Relaxed structures from a DFT study of these cases:
- the reaction Y* + 3 F* + Hhfac(g) → Y vacancy + YF2(hfac)(g) + HF(g) at a top Y atom (originally bonded to 3 O and 3 F) on fluorinated bixbyite Y2O3(111), with 3.1 F per nm²
- the reaction Y* + 3 F* → Y vacancy + YF3(g) at a top Y atom (originally bonded to 3 O and 3 F) on fluorinated bixbyite Y2O3(111), with 3.1 F per nm²
- the reaction Y(hfac)* + 2 F* → Y vacancy + YF2(hfac)(g) at a top Y atom (originally bonded to 3 O and 3 F) on fluorinated bixbyite Y2O3(111), with 3.1 F per nm²
- the reaction Y* + F* + Hhfac(g) → Y(hfac)* + HF(g) at a top Y atom (originally bonded to 3 O and 3 F) on fluorinated bixbyite Y2O3(111), with 3.1 F per nm²
- a top Y atom (originally bonded to 3 O and 3 F) carrying 1 hfac (the surface has 1 F fewer) on fluorinated bixbyite Y2O3(111), with 3.1 F per nm²

They can include metastable forms and reference structures, such as a clean host or a free molecule. Learned potentials proposed many of the starting structures, and made any amorphous part.

A slab (12 F, 66 O and 48 Y atoms), relaxed in r2SCAN+rVV10 with the first 43 atoms held:
126
Lattice="14.9658 0 0 -7.4829 12.9608 0 0 0 27.5" pbc="T T F"
F 4.047 0.017 6.001
F 12.923 3.493 6
F 5.474 9.456 6.006
F 0.049 6.609 6.212
F -1.782 9.61 6.212
F 1.732 9.696 6.212
O 3.622 6.319 6.573
O -3.82 6.661 6.574
O 0.197 12.935 6.573
O 10.936 0.109 6.799
O 9.258 3.16 6.781
O 2.113 3.43 6.799
O 5.593 3.358 6.781
O 7.597 6.435 6.781
O 9.4 9.412 6.8
Y -1.973 5.538 7.064
Y 3.67 8.479 7.064
Y -1.698 11.896 7.064
Y 3.773 2.04 7.223
Y 7.346 2.067 7.154
Y 11.31 2.242 7.223
Y 9.499 5.325 7.154
Y 5.602 5.561 7.154
Y 7.366 8.671 7.223
Y 0 8.637 7.348
Y 1.765 5.469 7.401
Y -3.626 8.694 7.401
Y 1.86 11.75 7.401
Y 0.272 2.369 7.498
Y -5.563 11.536 7.499
Y 5.291 12.004 7.497
O 1.866 0.789 7.745
O 13.347 1.215 7.743
O 7.237 10.947 7.746
O 5.519 0.789 8.097
O 11.52 4.381 8.097
O -0.263 4.499 8.07
O 5.409 7.783 8.095
O 3.713 10.479 8.072
O -3.451 10.934 8.072
O -1.658 7.551 8.281
O 1.77 7.746 8.28
O -0.112 10.617 8.281
O 7.582 2.316 9.3
O 5.7 5.233 9.299
O 9.166 5.405 9.3
O 11.039 1.946 9.46
O 3.652 2.423 9.461
O 7.758 8.583 9.46
O 2.037 5.15 9.616
O -4.04 8.617 9.617
O 2.001 12.146 9.617
O 0.25 2.142 9.718
O -5.75 11.669 9.718
O 5.5 12.101 9.717
Y 2.118 0.932 10.097
Y 13.097 1.363 10.096
Y 7.233 10.657 10.097
Y 5.635 1.334 10.188
Y 10.99 4.209 10.188
Y 5.823 7.41 10.187
Y 0.004 4.321 10.298
Y 7.483 4.318 10.347
Y -3.74 10.793 10.298
Y 3.736 10.8 10.298
Y 9.147 1.225 10.458
Y 3.972 4.423 10.457
Y 1.873 7.278 10.51
Y 9.329 7.305 10.457
Y -2.116 7.695 10.509
Y 0.24 10.94 10.51
O -0.24 6.487 10.881
O 1.981 9.505 10.883
O -1.743 9.92 10.882
O 4.03 0.011 10.994
O 12.939 3.48 10.993
O 5.48 9.461 10.993
O 7.21 0.057 11.173
O 11.308 6.212 11.172
O 3.928 6.684 11.172
O 5.791 3.223 11.375
O 9.277 3.399 11.375
O 7.38 6.331 11.374
O 13.191 0.876 12.327
O 1.649 1.095 12.328
O 7.608 10.982 12.328
O 9.558 0.852 12.548
O 0.273 4.138 12.52
O 3.444 4.252 12.546
O 9.446 7.848 12.547
O -4.035 10.652 12.519
O 3.761 11.125 12.519
O 1.626 7.441 12.841
O -1.851 7.827 12.84
O 0.222 10.645 12.84
Y -0.244 6.257 13.11
Y 2.183 9.62 13.112
Y -1.943 10.038 13.112
Y -1.758 3.161 13.2
Y 5.621 9.854 13.2
Y -3.864 12.898 13.201
Y 7.482 12.958 13.256
Y 3.646 6.4 13.403
Y -3.762 6.599 13.402
Y 0.114 12.914 13.403
Y 11.309 0.151 13.549
Y 1.962 3.088 13.549
Y 9.364 3.066 13.525
Y 5.459 3.314 13.525
Y 7.625 6.572 13.525
Y 9.178 9.714 13.549
O -2.094 5.204 13.809
O 4.02 8.542 13.809
O -1.928 12.167 13.809
O 7.364 2.189 13.887
O 9.385 5.278 13.887
O 5.699 5.485 13.886
O 3.807 1.964 14.058
O 11.359 2.31 14.058
O 7.282 8.678 14.057
F -0.055 2.03 14.398
F 5.749 11.895 14.399
F -5.696 11.989 14.399
F 1.959 5.181 14.583
F -3.969 8.675 14.58
F 2.017 12.053 14.579

A slab (5 C, 17 F, 1 H, 68 O and 48 Y atoms), relaxed in r2SCAN+rVV10 with the first 43 atoms held:
139
Lattice="14.9658 0 0 -7.4829 12.9608 0 0 0 27.5" pbc="T T F"
F 4.047 0.017 6.001
F 12.923 3.493 6
F 5.474 9.456 6.006
F 0.049 6.609 6.212
F -1.782 9.61 6.212
F 1.732 9.696 6.212
O 3.622 6.319 6.573
O -3.82 6.661 6.574
O 0.197 12.935 6.573
O 10.936 0.109 6.799
O 9.258 3.16 6.781
O 2.113 3.43 6.799
O 5.593 3.358 6.781
O 7.597 6.435 6.781
O 9.4 9.412 6.8
Y -1.973 5.538 7.064
Y 3.67 8.479 7.064
Y -1.698 11.896 7.064
Y 3.773 2.04 7.223
Y 7.346 2.067 7.154
Y 11.31 2.242 7.223
Y 9.499 5.325 7.154
Y 5.602 5.561 7.154
Y 7.366 8.671 7.223
Y 0 8.637 7.348
Y 1.765 5.469 7.401
Y -3.626 8.694 7.401
Y 1.86 11.75 7.401
Y 0.272 2.369 7.498
Y -5.563 11.536 7.499
Y 5.291 12.004 7.497
O 1.866 0.789 7.745
O 13.347 1.215 7.743
O 7.237 10.947 7.746
O 5.519 0.789 8.097
O 11.52 4.381 8.097
O -0.263 4.499 8.07
O 5.409 7.783 8.095
O 3.713 10.479 8.072
O -3.451 10.934 8.072
O -1.658 7.551 8.281
O 1.77 7.746 8.28
O -0.112 10.617 8.281
O 7.583 2.312 9.301
O 5.717 5.231 9.292
O 9.166 5.4 9.294
O 11.041 1.942 9.459
O 3.647 2.413 9.456
O 7.761 8.592 9.45
O 2.037 5.144 9.605
O -4.036 8.63 9.614
O 2.003 12.134 9.623
O 0.245 2.14 9.718
O -5.751 11.68 9.725
O 5.492 12.099 9.723
Y 2.108 0.945 10.124
Y 13.099 1.356 10.091
Y 7.235 10.659 10.091
Y 5.635 1.328 10.192
Y 10.983 4.215 10.179
Y 5.828 7.408 10.181
Y 0.019 4.318 10.301
Y -3.741 10.802 10.303
Y 3.731 10.789 10.306
Y 7.482 4.315 10.353
Y 3.978 4.416 10.426
Y 9.33 7.31 10.436
Y 9.149 1.22 10.455
Y 1.881 7.246 10.519
Y -2.118 7.703 10.501
Y 0.249 10.934 10.517
O -0.246 6.486 10.881
O 1.978 9.468 10.898
O -1.736 9.932 10.886
O 4.014 0.022 11.01
O 12.938 3.484 10.968
O 5.482 9.465 10.989
O 3.944 6.683 11.147
O 7.214 0.048 11.175
O 11.304 6.22 11.152
O 5.788 3.216 11.372
O 9.281 3.398 11.373
O 7.4 6.341 11.351
O 13.222 0.898 12.348
O 7.619 10.981 12.322
O 1.615 1.123 12.396
O 9.569 0.856 12.541
O 0.279 4.112 12.525
O 3.409 4.252 12.478
O 9.446 7.863 12.523
O -4.025 10.65 12.526
O 3.724 11.111 12.535
O -1.878 7.841 12.833
O 1.641 7.339 12.902
O 0.246 10.639 12.863
Y -1.787 3.169 13.134
Y -0.307 6.271 13.116
Y 2.183 9.553 13.113
Y -1.932 10.054 13.112
Y 5.621 9.845 13.193
Y -3.87 12.912 13.216
Y 7.493 12.921 13.268
Y 3.749 6.378 13.416
Y -3.791 6.616 13.387
Y 0.125 12.923 13.413
Y 9.366 3.071 13.521
Y 5.463 3.314 13.529
Y 7.655 6.585 13.501
Y 11.298 0.147 13.573
Y 2.02 3.193 13.648
Y 9.185 9.715 13.553
O -2.169 5.187 13.761
O 5.778 5.475 13.806
O 4.037 8.531 13.809
O -1.922 12.177 13.808
O 7.367 2.195 13.882
O 9.392 5.281 13.88
O 3.818 1.966 14.05
O 11.367 2.315 14.054
O 7.289 8.684 14.053
F 5.731 11.848 14.347
F -5.682 11.966 14.411
F -4.013 8.648 14.605
F 2.005 12.183 14.651
O -0.186 1.947 14.791
F 2.892 4.919 14.901
O 0.354 4.729 15.091
F -0.791 6.944 15.781
C -0.646 2.159 15.98
C -0.475 4.596 15.996
F 12.649 0.533 16.438
F 7.243 12.845 16.433
C -0.87 3.37 16.587
C -1.064 5.89 16.593
C 13.909 0.899 16.752
F -2.38 5.839 16.773
H -1.403 3.387 17.527
F -0.492 6.146 17.777
F 13.955 1.07 18.074

A slab (5 C, 17 F, 1 H, 68 O and 48 Y atoms), relaxed in r2SCAN+rVV10 with the first 43 atoms held:
139
Lattice="14.9658 0 0 -7.4829 12.9608 0 0 0 27.5" pbc="T T F"
F 4.047 0.017 6.001
F 12.923 3.493 6
F 5.474 9.456 6.006
F 0.049 6.609 6.212
F -1.782 9.61 6.212
F 1.732 9.696 6.212
O 3.622 6.319 6.573
O -3.82 6.661 6.574
O 0.197 12.935 6.573
O 10.936 0.109 6.799
O 9.258 3.16 6.781
O 2.113 3.43 6.799
O 5.593 3.358 6.781
O 7.597 6.435 6.781
O 9.4 9.412 6.8
Y -1.973 5.538 7.064
Y 3.67 8.479 7.064
Y -1.698 11.896 7.064
Y 3.773 2.04 7.223
Y 7.346 2.067 7.154
Y 11.31 2.242 7.223
Y 9.499 5.325 7.154
Y 5.602 5.561 7.154
Y 7.366 8.671 7.223
Y 0 8.637 7.348
Y 1.765 5.469 7.401
Y -3.626 8.694 7.401
Y 1.86 11.75 7.401
Y 0.272 2.369 7.498
Y -5.563 11.536 7.499
Y 5.291 12.004 7.497
O 1.866 0.789 7.745
O 13.347 1.215 7.743
O 7.237 10.947 7.746
O 5.519 0.789 8.097
O 11.52 4.381 8.097
O -0.263 4.499 8.07
O 5.409 7.783 8.095
O 3.713 10.479 8.072
O -3.451 10.934 8.072
O -1.658 7.551 8.281
O 1.77 7.746 8.28
O -0.112 10.617 8.281
O 7.577 2.317 9.294
O 5.696 5.233 9.3
O 9.155 5.387 9.291
O 11.048 1.938 9.452
O 3.645 2.42 9.461
O 7.75 8.592 9.457
O 2.026 5.153 9.621
O -4.045 8.621 9.606
O 2.011 12.137 9.613
O 0.252 2.15 9.726
O -5.75 11.675 9.719
O 5.509 12.098 9.724
Y 2.109 0.931 10.098
Y 13.1 1.359 10.095
Y 7.247 10.661 10.124
Y 5.642 1.333 10.183
Y 10.986 4.204 10.181
Y 5.818 7.413 10.19
Y -0.008 4.335 10.301
Y -3.749 10.784 10.302
Y 3.744 10.796 10.303
Y 9.151 1.222 10.434
Y 7.479 4.315 10.353
Y 3.969 4.421 10.45
Y 9.321 7.3 10.421
Y 1.865 7.273 10.514
Y -2.146 7.708 10.518
Y 0.251 10.94 10.5
O -0.271 6.513 10.894
O 1.989 9.494 10.885
O -1.739 9.931 10.88
O 4.029 0.013 10.981
O 12.94 3.473 10.991
O 5.494 9.468 11.008
O 7.224 0.057 11.149
O 11.304 6.198 11.145
O 3.92 6.684 11.172
O 5.786 3.216 11.375
O 9.276 3.379 11.352
O 7.374 6.332 11.368
O 13.196 0.866 12.334
O 1.647 1.038 12.365
O 7.638 11.002 12.393
O 9.576 0.848 12.521
O 0.278 4.183 12.523
O 3.447 4.239 12.534
O 9.46 7.86 12.475
O -4.066 10.657 12.519
O 3.753 11.118 12.527
O 0.252 10.662 12.839
O 1.611 7.423 12.859
O -1.943 7.87 12.901
Y -0.298 6.293 13.109
Y 2.193 9.599 13.111
Y -1.892 10.094 13.116
Y -1.763 3.169 13.194
Y 5.632 9.85 13.214
Y -3.851 12.906 13.152
Y 14.925 0.001 13.296
Y 3.649 6.385 13.408
Y 11.135 6.525 13.414
Y 0.147 12.936 13.385
Y 9.362 3.037 13.502
Y 5.452 3.3 13.525
Y 7.62 6.558 13.524
Y 11.306 0.145 13.556
Y 1.959 3.103 13.551
Y 9.229 9.604 13.628
O -1.901 12.257 13.738
O -2.108 5.198 13.808
O 9.342 5.217 13.814
O 4.024 8.529 13.807
O 7.363 2.186 13.878
O 5.7 5.469 13.883
O 7.273 8.657 14.037
O 3.786 1.953 14.072
O 11.365 2.304 14.052
F -0.061 2.103 14.351
F 5.716 11.885 14.421
F 2.06 5.13 14.638
F 2.017 12.123 14.611
O -5.759 11.957 14.822
F 10.321 8.024 14.893
O -3.481 10.291 15.06
F -1.061 10.238 15.939
C -3.317 10.962 16.082
C -5.501 12.044 16.086
F 0.032 0.415 16.281
C -1.921 10.918 16.732
C -4.332 11.712 16.728
F -1.418 12.134 16.94
C -6.678 12.505 16.949
F 7.528 11.439 17.246
H -4.197 12.01 17.758
F -1.973 10.281 17.909
F 1.184 0.119 18.092

A slab (5 C, 17 F, 1 H, 68 O and 48 Y atoms), relaxed in r2SCAN+rVV10 with the first 43 atoms held:
139
Lattice="14.9658 0 0 -7.4829 12.9608 0 0 0 27.5" pbc="T T F"
F 4.047 0.017 6.001
F 12.923 3.493 6
F 5.474 9.456 6.006
F 0.049 6.609 6.212
F -1.782 9.61 6.212
F 1.732 9.696 6.212
O 3.622 6.319 6.573
O -3.82 6.661 6.574
O 0.197 12.935 6.573
O 10.936 0.109 6.799
O 9.258 3.16 6.781
O 2.113 3.43 6.799
O 5.593 3.358 6.781
O 7.597 6.435 6.781
O 9.4 9.412 6.8
Y -1.973 5.538 7.064
Y 3.67 8.479 7.064
Y -1.698 11.896 7.064
Y 3.773 2.04 7.223
Y 7.346 2.067 7.154
Y 11.31 2.242 7.223
Y 9.499 5.325 7.154
Y 5.602 5.561 7.154
Y 7.366 8.671 7.223
Y 0 8.637 7.348
Y 1.765 5.469 7.401
Y -3.626 8.694 7.401
Y 1.86 11.75 7.401
Y 0.272 2.369 7.498
Y -5.563 11.536 7.499
Y 5.291 12.004 7.497
O 1.866 0.789 7.745
O 13.347 1.215 7.743
O 7.237 10.947 7.746
O 5.519 0.789 8.097
O 11.52 4.381 8.097
O -0.263 4.499 8.07
O 5.409 7.783 8.095
O 3.713 10.479 8.072
O -3.451 10.934 8.072
O -1.658 7.551 8.281
O 1.77 7.746 8.28
O -0.112 10.617 8.281
O 7.577 2.317 9.294
O 5.696 5.233 9.299
O 9.155 5.387 9.291
O 11.048 1.938 9.451
O 3.645 2.42 9.461
O 7.75 8.592 9.457
O 2.025 5.153 9.621
O -4.045 8.622 9.606
O 2.011 12.137 9.613
O 0.252 2.15 9.726
O -5.75 11.675 9.719
O 5.508 12.098 9.724
Y 2.109 0.931 10.098
Y 13.101 1.359 10.095
Y 7.248 10.661 10.125
Y 5.643 1.333 10.183
Y 10.987 4.204 10.181
Y 5.818 7.413 10.19
Y -0.008 4.334 10.301
Y -3.749 10.784 10.303
Y 3.744 10.796 10.303
Y 9.152 1.223 10.434
Y 7.479 4.315 10.353
Y 3.969 4.421 10.449
Y 9.321 7.301 10.422
Y 1.865 7.273 10.514
Y -2.146 7.708 10.518
Y 0.251 10.94 10.5
O -0.271 6.514 10.893
O 1.989 9.493 10.884
O -1.739 9.931 10.88
O 4.029 0.013 10.981
O 12.94 3.473 10.991
O 5.494 9.468 11.008
O 7.225 0.056 11.149
O 11.304 6.199 11.145
O 3.92 6.683 11.171
O 5.787 3.215 11.375
O 9.276 3.379 11.352
O 7.373 6.332 11.369
O 13.196 0.866 12.335
O 1.647 1.039 12.366
O 7.638 11.002 12.393
O 9.576 0.849 12.52
O 0.278 4.184 12.523
O 3.448 4.238 12.533
O 9.46 7.861 12.475
O -4.064 10.658 12.522
O 3.752 11.117 12.528
O 0.253 10.663 12.839
O 1.611 7.422 12.859
O -1.942 7.87 12.9
Y -0.299 6.294 13.108
Y 2.192 9.597 13.11
Y -1.892 10.094 13.116
Y -1.762 3.17 13.195
Y 5.632 9.849 13.214
Y -3.85 12.906 13.152
Y 14.925 0.001 13.298
Y 3.65 6.384 13.409
Y 11.135 6.525 13.414
Y 0.148 12.937 13.386
Y 9.362 3.037 13.502
Y 5.452 3.3 13.525
Y 7.619 6.558 13.524
Y 11.305 0.145 13.556
Y 1.96 3.102 13.55
Y 9.23 9.604 13.63
O -1.901 12.257 13.741
O -2.109 5.198 13.809
O 9.342 5.217 13.813
O 4.025 8.527 13.807
O 7.363 2.186 13.878
O 5.7 5.468 13.883
O 7.273 8.657 14.039
O 3.786 1.952 14.073
O 11.365 2.304 14.053
F -0.06 2.104 14.352
F 5.715 11.883 14.42
F 2.067 5.128 14.641
F 2.015 12.131 14.615
O -5.754 11.961 14.818
F 10.322 8.024 14.893
O -3.476 10.289 15.064
F -1.048 10.249 15.929
C -3.304 10.976 16.073
C -5.487 12.062 16.078
F 0.018 0.395 16.263
C -1.905 10.936 16.719
C -4.312 11.74 16.715
F -1.401 12.151 16.919
C -6.656 12.531 16.948
F 7.583 11.461 17.307
H -4.171 12.05 17.74
F -1.957 10.305 17.9
F 1.218 0.201 18.057

A slab (5 C, 17 F, 1 H, 68 O and 48 Y atoms), relaxed in r2SCAN+rVV10 with the first 43 atoms held:
139
Lattice="14.9658 0 0 -7.4829 12.9608 0 0 0 27.5" pbc="T T F"
F 4.047 0.017 6.001
F 12.923 3.493 6
F 5.474 9.456 6.006
F 0.049 6.609 6.212
F -1.782 9.61 6.212
F 1.732 9.696 6.212
O 3.622 6.319 6.573
O -3.82 6.661 6.574
O 0.197 12.935 6.573
O 10.936 0.109 6.799
O 9.258 3.16 6.781
O 2.113 3.43 6.799
O 5.593 3.358 6.781
O 7.597 6.435 6.781
O 9.4 9.412 6.8
Y -1.973 5.538 7.064
Y 3.67 8.479 7.064
Y -1.698 11.896 7.064
Y 3.773 2.04 7.223
Y 7.346 2.067 7.154
Y 11.31 2.242 7.223
Y 9.499 5.325 7.154
Y 5.602 5.561 7.154
Y 7.366 8.671 7.223
Y 0 8.637 7.348
Y 1.765 5.469 7.401
Y -3.626 8.694 7.401
Y 1.86 11.75 7.401
Y 0.272 2.369 7.498
Y -5.563 11.536 7.499
Y 5.291 12.004 7.497
O 1.866 0.789 7.745
O 13.347 1.215 7.743
O 7.237 10.947 7.746
O 5.519 0.789 8.097
O 11.52 4.381 8.097
O -0.263 4.499 8.07
O 5.409 7.783 8.095
O 3.713 10.479 8.072
O -3.451 10.934 8.072
O -1.658 7.551 8.281
O 1.77 7.746 8.28
O -0.112 10.617 8.281
O 7.585 2.312 9.297
O 5.703 5.238 9.299
O 9.173 5.412 9.298
O 11.033 1.943 9.456
O 3.652 2.427 9.462
O 7.766 8.592 9.473
O 2.051 5.149 9.609
O -4.041 8.617 9.624
O 1.99 12.143 9.62
O 0.25 2.135 9.715
O -5.756 11.675 9.719
O 5.501 12.1 9.717
Y 2.116 0.936 10.091
Y 13.092 1.365 10.084
Y 7.236 10.666 10.11
Y 5.64 1.343 10.18
Y 10.989 4.205 10.183
Y 5.835 7.416 10.192
Y 0.014 4.319 10.292
Y 7.488 4.318 10.334
Y -3.757 10.788 10.307
Y 3.725 10.803 10.298
Y 9.142 1.218 10.461
Y 3.976 4.429 10.463
Y 1.883 7.28 10.504
Y 9.341 7.298 10.468
Y -2.095 7.688 10.511
Y 0.216 10.934 10.522
O -0.214 6.477 10.863
O 1.968 9.511 10.879
O -1.781 9.927 10.908
O 4.04 0.013 10.973
O 12.94 3.483 10.975
O 5.486 9.476 10.997
O 7.199 0.055 11.178
O 11.323 6.204 11.167
O 3.943 6.691 11.174
O 5.798 3.232 11.365
O 9.275 3.395 11.371
O 7.396 6.322 11.369
O 13.163 0.874 12.309
O 1.652 1.075 12.333
O 7.646 11.01 12.388
O 0.287 4.116 12.499
O 3.742 11.129 12.514
O 9.543 0.844 12.551
O 3.438 4.266 12.555
O 9.482 7.812 12.579
O -4.115 10.724 12.562
O 1.644 7.445 12.823
O -1.785 7.794 12.786
O 0.194 10.63 12.852
Y -0.199 6.238 13.108
Y 2.162 9.624 13.113
Y 14.919 0.045 13.25
Y -1.778 3.173 13.182
Y 5.6 9.855 13.205
Y -1.997 10.001 13.151
Y -3.826 12.937 13.156
Y 3.65 6.413 13.403
Y -3.71 6.581 13.395
Y 0.101 12.898 13.408
Y 9.361 3.058 13.524
Y 5.479 3.325 13.514
Y 7.634 6.533 13.521
Y 11.289 0.146 13.554
Y 1.963 3.084 13.561
Y 9.15 9.654 13.555
O -2.056 5.202 13.823
O 3.998 8.558 13.828
O -1.941 12.148 13.825
O 7.362 2.181 13.892
O 9.419 5.259 13.886
O 5.7 5.488 13.893
O 3.855 1.97 14.001
O 11.353 2.306 14.05
O 7.226 8.618 13.958
F -0.135 2.067 14.339
F -3.676 8.714 14.426
F 5.73 11.908 14.402
F 1.903 5.206 14.553
F 2.003 12.045 14.582
O -5.816 12.598 14.939
O -5.65 9.882 15.832
F 1.93 2.22 16.039
C -5.545 12.756 16.181
C 1.573 1.159 16.806
C -5.112 10.429 16.797
F 0.245 1.211 16.965
C -5.064 11.814 17.064
F 10.126 8.238 17.683
F -3.114 9.551 17.682
C -4.451 9.498 17.837
F 2.142 1.354 17.995
H -4.75 12.131 18.046
F -4.728 9.877 19.096

A slab (9 F, 66 O and 47 Y atoms), relaxed in r2SCAN+rVV10 with the first 43 atoms held:
122
Lattice="14.9658 0 0 -7.4829 12.9608 0 0 0 27.5" pbc="T T F"
F 4.047 0.017 6.001
F 12.923 3.493 6
F 5.474 9.456 6.006
F 0.049 6.609 6.212
F -1.782 9.61 6.212
F 1.732 9.696 6.212
O 3.622 6.319 6.573
O -3.82 6.661 6.574
O 0.197 12.935 6.573
O 10.936 0.109 6.799
O 9.258 3.16 6.781
O 2.113 3.43 6.799
O 5.593 3.358 6.781
O 7.597 6.435 6.781
O 9.4 9.412 6.8
Y -1.973 5.538 7.064
Y 3.67 8.479 7.064
Y -1.698 11.896 7.064
Y 3.773 2.04 7.223
Y 7.346 2.067 7.154
Y 11.31 2.242 7.223
Y 9.499 5.325 7.154
Y 5.602 5.561 7.154
Y 7.366 8.671 7.223
Y 0 8.637 7.348
Y 1.765 5.469 7.401
Y -3.626 8.694 7.401
Y 1.86 11.75 7.401
Y 0.272 2.369 7.498
Y -5.563 11.536 7.499
Y 5.291 12.004 7.497
O 1.866 0.789 7.745
O 13.347 1.215 7.743
O 7.237 10.947 7.746
O 5.519 0.789 8.097
O 11.52 4.381 8.097
O -0.263 4.499 8.07
O 5.409 7.783 8.095
O 3.713 10.479 8.072
O -3.451 10.934 8.072
O -1.658 7.551 8.281
O 1.77 7.746 8.28
O -0.112 10.617 8.281
O 7.57 2.338 9.315
O 5.668 5.212 9.327
O 9.146 5.429 9.321
O 11.025 1.95 9.459
O 3.66 2.435 9.478
O 7.769 8.555 9.461
O 2.05 5.176 9.637
O -4.054 8.59 9.615
O 2.004 12.153 9.621
O 0.259 2.159 9.721
O -5.741 11.641 9.701
O 5.491 12.097 9.706
Y 2.119 0.908 10.111
Y 13.103 1.361 10.149
Y 7.234 10.666 10.07
Y 5.612 1.329 10.199
Y 10.992 4.17 10.173
Y 5.854 7.388 10.151
Y 0.007 4.314 10.307
Y -3.745 10.789 10.288
Y 3.746 10.826 10.295
Y 7.469 4.322 10.383
Y 9.136 1.241 10.455
Y 3.943 4.397 10.542
Y 1.879 7.286 10.515
Y 9.321 7.318 10.526
Y -2.147 7.704 10.473
Y 0.267 10.944 10.494
O -1.706 9.886 10.826
O -0.249 6.556 10.878
O 5.415 9.417 10.906
O 2.021 9.503 10.942
O -2.002 3.531 10.984
O -3.412 12.901 10.964
O 11.3 6.179 11.142
O 7.214 0.054 11.163
O 3.954 6.694 11.167
O 5.75 3.23 11.433
O 9.266 3.408 11.399
O 7.399 6.361 11.433
O 1.874 1.164 12.237
O 7.576 10.723 12.212
O 12.871 0.991 12.284
O 0.341 4.22 12.526
O -3.999 10.54 12.503
O 9.497 0.878 12.566
O 3.878 11.14 12.582
O 3.377 4.336 12.733
O 9.554 7.84 12.721
O 0.247 10.649 12.792
O -1.994 7.842 12.938
O 1.649 7.366 12.995
Y 5.679 9.813 13.037
Y -1.881 10.074 13.017
Y -0.317 6.283 13.055
Y -1.712 3.049 13.24
Y 2.227 9.682 13.172
Y -3.937 12.852 13.227
Y 11.197 6.371 13.3
Y 3.804 6.491 13.32
Y 9.024 9.874 13.447
Y 0.073 12.912 13.396
Y 11.268 0.259 13.482
Y 1.893 2.83 13.465
Y 9.316 3.05 13.562
Y 5.416 3.302 13.596
Y 7.661 6.594 13.595
O -2.066 5.145 13.799
O 4.058 8.588 13.809
O -1.931 12.144 13.784
O 7.322 2.168 13.935
O 9.369 5.236 13.947
O 5.741 5.501 13.935
O 3.82 1.918 14.122
O 7.254 8.677 14.111
O 11.299 2.359 14.155
F 1.996 11.894 14.507
F -0.017 2.45 14.582
F -5.316 11.684 14.589

A molecule (5 C, 8 F, 1 H, 2 O and 1 Y atoms), relaxed in r2SCAN+rVV10:
17
pbc="F F F"
Y 0.885 -1.385 2.277
F -0.091 -2.967 2.98
F 2.525 -0.821 3.247
O 1.102 -1.364 0.048
C 0.611 -0.639 -0.859
C 1.079 -1.019 -2.274
F 0.533 -0.249 -3.222
F 0.756 -2.291 -2.531
F 2.409 -0.9 -2.355
C -0.273 0.427 -0.702
C -0.734 0.823 0.554
C -1.711 2.006 0.651
F -2.858 1.599 1.208
F -1.993 2.543 -0.541
F -1.187 2.963 1.425
O -0.442 0.314 1.669
H -0.611 0.96 -1.575

A molecule (3 F and 1 Y atoms), relaxed in r2SCAN+rVV10:
4
pbc="F F F"
Y -0.026 0.024 -0.012
F 0.455 -0.47 -1.883
F -1.392 -1.041 0.978
F 0.963 1.486 0.917

A slab (9 F, 66 O and 47 Y atoms), relaxed in r2SCAN+rVV10 with the first 43 atoms held:
122
Lattice="14.9658 0 0 -7.4829 12.9608 0 0 0 27.5" pbc="T T F"
F 4.047 0.017 6.001
F 12.923 3.493 6
F 5.474 9.456 6.006
F 0.049 6.609 6.212
F -1.782 9.61 6.212
F 1.732 9.696 6.212
O 3.622 6.319 6.573
O -3.82 6.661 6.574
O 0.197 12.935 6.573
O 10.936 0.109 6.799
O 9.258 3.16 6.781
O 2.113 3.43 6.799
O 5.593 3.358 6.781
O 7.597 6.435 6.781
O 9.4 9.412 6.8
Y -1.973 5.538 7.064
Y 3.67 8.479 7.064
Y -1.698 11.896 7.064
Y 3.773 2.04 7.223
Y 7.346 2.067 7.154
Y 11.31 2.242 7.223
Y 9.499 5.325 7.154
Y 5.602 5.561 7.154
Y 7.366 8.671 7.223
Y 0 8.637 7.348
Y 1.765 5.469 7.401
Y -3.626 8.694 7.401
Y 1.86 11.75 7.401
Y 0.272 2.369 7.498
Y -5.563 11.536 7.499
Y 5.291 12.004 7.497
O 1.866 0.789 7.745
O 13.347 1.215 7.743
O 7.237 10.947 7.746
O 5.519 0.789 8.097
O 11.52 4.381 8.097
O -0.263 4.499 8.07
O 5.409 7.783 8.095
O 3.713 10.479 8.072
O -3.451 10.934 8.072
O -1.658 7.551 8.281
O 1.77 7.746 8.28
O -0.112 10.617 8.281
O 7.627 2.3 9.318
O 5.728 5.221 9.302
O 9.162 5.404 9.31
O 3.67 2.437 9.449
O 11.016 1.95 9.468
O 7.756 8.575 9.465
O 2.053 5.138 9.612
O -4.029 8.615 9.636
O 1.971 12.154 9.632
O 0.254 2.151 9.702
O -5.743 11.674 9.721
O 5.477 12.104 9.716
Y 2.106 0.945 10.114
Y 5.642 1.368 10.15
Y 13.105 1.361 10.076
Y 10.968 4.214 10.168
Y 5.829 7.43 10.194
Y 7.229 10.663 10.154
Y 0.028 4.302 10.289
Y -3.767 10.791 10.305
Y 3.732 10.804 10.3
Y 7.497 4.312 10.373
Y 3.999 4.425 10.443
Y 9.179 1.213 10.537
Y 1.877 7.252 10.489
Y 9.317 7.308 10.461
Y -2.1 7.688 10.531
Y 0.224 10.944 10.508
O 1.92 9.492 10.844
O -2.023 3.567 10.898
O -0.229 6.449 10.898
O -3.391 12.954 10.929
O 5.415 9.463 10.984
O -1.761 9.941 10.959
O 7.187 0.075 11.166
O 11.31 6.216 11.181
O 3.935 6.678 11.158
O 5.809 3.219 11.396
O 9.3 3.364 11.435
O 7.38 6.322 11.396
O 13.001 1.061 12.223
O 1.921 1.308 12.274
O 7.644 10.656 12.294
O 3.503 4.284 12.546
O 3.663 11.14 12.525
O 0.219 4.034 12.592
O 9.45 7.8 12.57
O -4.115 10.773 12.597
O 9.52 0.748 12.727
O 1.64 7.4 12.797
O -1.808 7.823 12.841
Y 13.114 3.187 13.042
Y 2.183 9.542 13.033
O 0.269 10.716 12.993
Y 3.619 0.053 13.06
Y -0.224 6.219 13.131
Y 5.664 9.912 13.244
Y -2.017 10.044 13.182
Y 7.438 0.037 13.318
Y 3.671 6.429 13.398
Y -3.739 6.594 13.407
Y 11.553 0.205 13.451
Y 2.074 3.096 13.474
Y 9.091 9.643 13.481
Y 9.381 3.046 13.6
Y 5.484 3.354 13.56
Y 7.626 6.547 13.563
O -2.099 5.208 13.803
O 4.019 8.547 13.79
O -1.991 12.188 13.816
O 7.352 2.217 13.942
O 9.405 5.263 13.932
O 5.7 5.501 13.939
O 11.377 2.335 14.126
O 3.876 2 14.151
O 7.263 8.609 14.165
F 1.909 5.24 14.535
F -3.815 8.75 14.503
F 5.378 11.725 14.572
